Relaxed point defects in TiO2 (Pbca)

Each is one defect in a periodic cell, named by the atoms that it adds and removes. Nearby atoms may have rearranged, and its site needn't be the most stable one. Unless it was free, the lattice is the bulk crystal's, which may come from another functional.

One interstitial Li atom (LiO128Ti64, charge +1), relaxed in r2SCAN:
193
Lattice="10.2708 -9.1885 0 10.2708 9.1885 0 0 -9.1885 10.9085" pbc="T T T"
Ti 10.975 -8.001 0.535
Ti 6.994 -3.411 0.53
Ti 12.123 -3.408 0.535
Ti 5.841 1.175 0.536
Ti 10.976 1.18 0.523
Ti 16.118 1.193 0.528
Ti 6.998 5.793 0.543
Ti 12.138 5.785 0.523
O 7.521 -7.063 0.611
O 12.654 -7.068 0.608
O 5.315 -2.475 0.608
O 10.448 -2.474 0.607
O 15.587 -2.474 0.605
O 7.516 2.12 0.607
O 12.656 2.11 0.597
O 10.459 6.719 0.604
O 8.644 -4.497 0.816
O 13.772 -4.503 0.821
O 4.19 0.094 0.818
O 9.325 0.093 0.811
O 14.464 0.093 0.818
O 19.598 0.097 0.822
O 8.65 4.692 0.821
O 13.781 4.69 0.814
O 11.895 -9.094 1.918
O 6.087 -4.497 1.927
O 11.202 -4.497 1.922
O 16.348 -4.499 1.914
O 6.755 0.091 1.909
O 11.892 0.089 1.903
O 17.03 0.097 1.914
O 11.211 4.69 1.91
O 10.084 -7.067 2.132
O 2.749 -2.474 2.125
O 7.881 -2.47 2.123
O 13.018 -2.476 2.123
O 18.16 -2.473 2.118
O 4.951 2.117 2.124
O 10.078 2.121 2.11
O 15.216 2.121 2.12
Ti 8.407 -7.999 2.207
Ti 13.541 -8.002 2.207
Ti 4.425 -3.409 2.204
Ti 9.554 -3.409 2.203
Ti 14.696 -3.417 2.199
Ti 8.403 1.183 2.199
Ti 13.541 1.166 2.184
Ti 9.575 5.788 2.197
Ti 5.83 -5.795 3.237
Ti 6.988 -1.184 3.249
Ti 12.127 -1.189 3.248
Ti 17.274 -1.194 3.243
Ti 10.937 3.407 3.236
O 10.451 -11.304 3.332
O 7.515 -6.697 3.342
O 12.645 -6.713 3.334
Ti 10.966 -5.777 3.266
Ti 16.11 -5.782 3.256
O 5.316 -2.125 3.34
O 10.45 -2.117 3.33
O 15.586 -2.126 3.328
Ti 1.863 -1.185 3.259
O 7.517 2.472 3.331
O 12.623 2.464 3.307
O 8.643 -9.284 3.545
O 4.181 -4.707 3.527
O 14.459 -4.692 3.544
O 8.641 -0.095 3.541
O 13.777 -0.099 3.54
O 9.318 4.501 3.536
O 9.303 -4.683 3.554
O 3.51 -0.096 3.55
O 6.078 -9.306 4.622
O 11.211 -9.284 4.644
O 1.612 -4.693 4.637
O 11.887 -4.69 4.646
O 17.029 -4.69 4.641
O 6.079 -0.098 4.642
O 11.214 -0.09 4.636
O 6.681 -4.715 4.746
O 4.923 -6.743 4.839
O 7.894 -2.122 4.837
O 13.013 -2.126 4.844
O 18.159 -2.123 4.847
O 10.08 2.473 4.845
Ti 9.564 -10.376 4.929
O 10.069 -6.712 4.864
O 15.219 -6.716 4.852
Ti 3.182 -5.807 4.854
Ti 8.401 -5.769 4.943
Ti 13.54 -5.782 4.928
Ti 18.673 -5.783 4.93
O 2.754 -2.132 4.854
Ti 4.431 -1.189 4.932
Ti 9.583 -1.175 4.923
Ti 14.685 -1.213 4.914
Ti 5.847 -8.099 5.982
Ti 10.973 -8.006 5.985
Ti 16.109 -8.003 5.983
O 2.379 -7.073 6.049
Ti 1.881 -3.413 5.997
Ti 12.128 -3.412 5.987
Ti 17.267 -3.411 5.982
Ti 7.049 -3.324 6.013
Ti 10.969 1.188 5.985
O 10.479 -11.67 6.051
O 12.65 -7.072 6.061
O 17.788 -7.07 6.061
O 7.481 -7.048 6.076
Li 5.421 -5.47 6.099
O 5.336 -2.467 6.08
O 10.457 -2.469 6.062
O 15.585 -2.479 6.052
O 3.589 -4.541 6.235
O 9.315 -9.092 6.271
O 14.462 -9.098 6.273
O 8.653 -4.478 6.275
O 13.776 -4.501 6.272
O 18.919 -4.5 6.267
O 9.329 0.094 6.271
O 14.466 0.078 6.273
O 11.231 -13.694 7.364
O 6.753 -9.106 7.367
O 11.891 -9.097 7.369
O 17.031 -9.091 7.374
O 6.105 -4.462 7.437
O 11.214 -4.499 7.373
O 16.348 -4.498 7.367
O 11.908 0.113 7.368
O 4.963 -6.987 7.514
Ti 9.572 -12.6 7.646
O 7.893 -11.665 7.578
O 13.022 -11.677 7.573
O 10.08 -7.071 7.583
O 15.222 -7.071 7.58
O 13.02 -2.468 7.577
O 7.904 -2.448 7.587
O 10.087 2.121 7.578
Ti 3.283 -7.984 7.652
Ti 8.407 -8.002 7.657
Ti 13.544 -8.004 7.654
Ti 18.677 -7.996 7.656
Ti 4.43 -3.384 7.696
Ti 9.584 -3.407 7.669
Ti 14.696 -3.409 7.654
Ti 10.975 -14.971 8.71
Ti 7 -10.391 8.722
Ti 12.125 -10.368 8.715
Ti 10.979 -5.784 8.714
Ti 16.111 -5.779 8.708
Ti 7.003 -1.16 8.731
Ti 12.141 -1.172 8.708
O 5.32 -11.309 8.786
O 10.453 -11.309 8.783
O 15.592 -11.298 8.797
O 2.389 -6.71 8.781
O 7.513 -6.718 8.801
O 12.655 -6.715 8.786
O 17.792 -6.711 8.788
Ti 5.851 -5.78 8.797
O 10.463 -2.111 8.788
O 9.333 -13.877 8.991
O 3.525 -9.264 8.988
O 8.642 -9.283 8.996
O 13.778 -9.288 8.998
O 4.186 -4.676 9.016
O 9.328 -4.689 9.004
O 14.462 -4.689 8.996
O 8.648 -0.084 9.005
O 6.759 -13.876 10.095
O 11.889 -13.88 10.101
O 0.945 -9.276 10.097
O 6.081 -9.285 10.097
O 11.211 -9.285 10.089
O 16.345 -9.276 10.099
O 6.762 -4.688 10.114
O 11.897 -4.688 10.094
O 10.088 -15.901 10.307
O 7.884 -11.31 10.305
O 13.016 -11.312 10.303
O 4.945 -6.72 10.298
O 10.091 -6.715 10.306
O 15.225 -6.713 10.307
O 7.888 -2.115 10.31
O 13.023 -2.111 10.301
Ti 8.41 -14.965 10.382
Ti 13.527 -14.963 10.389
Ti 4.431 -10.372 10.382
Ti 9.563 -10.375 10.381
Ti 14.691 -10.375 10.386
Ti 8.423 -5.78 10.396
Ti 13.547 -5.779 10.382
Ti 9.57 -1.18 10.386
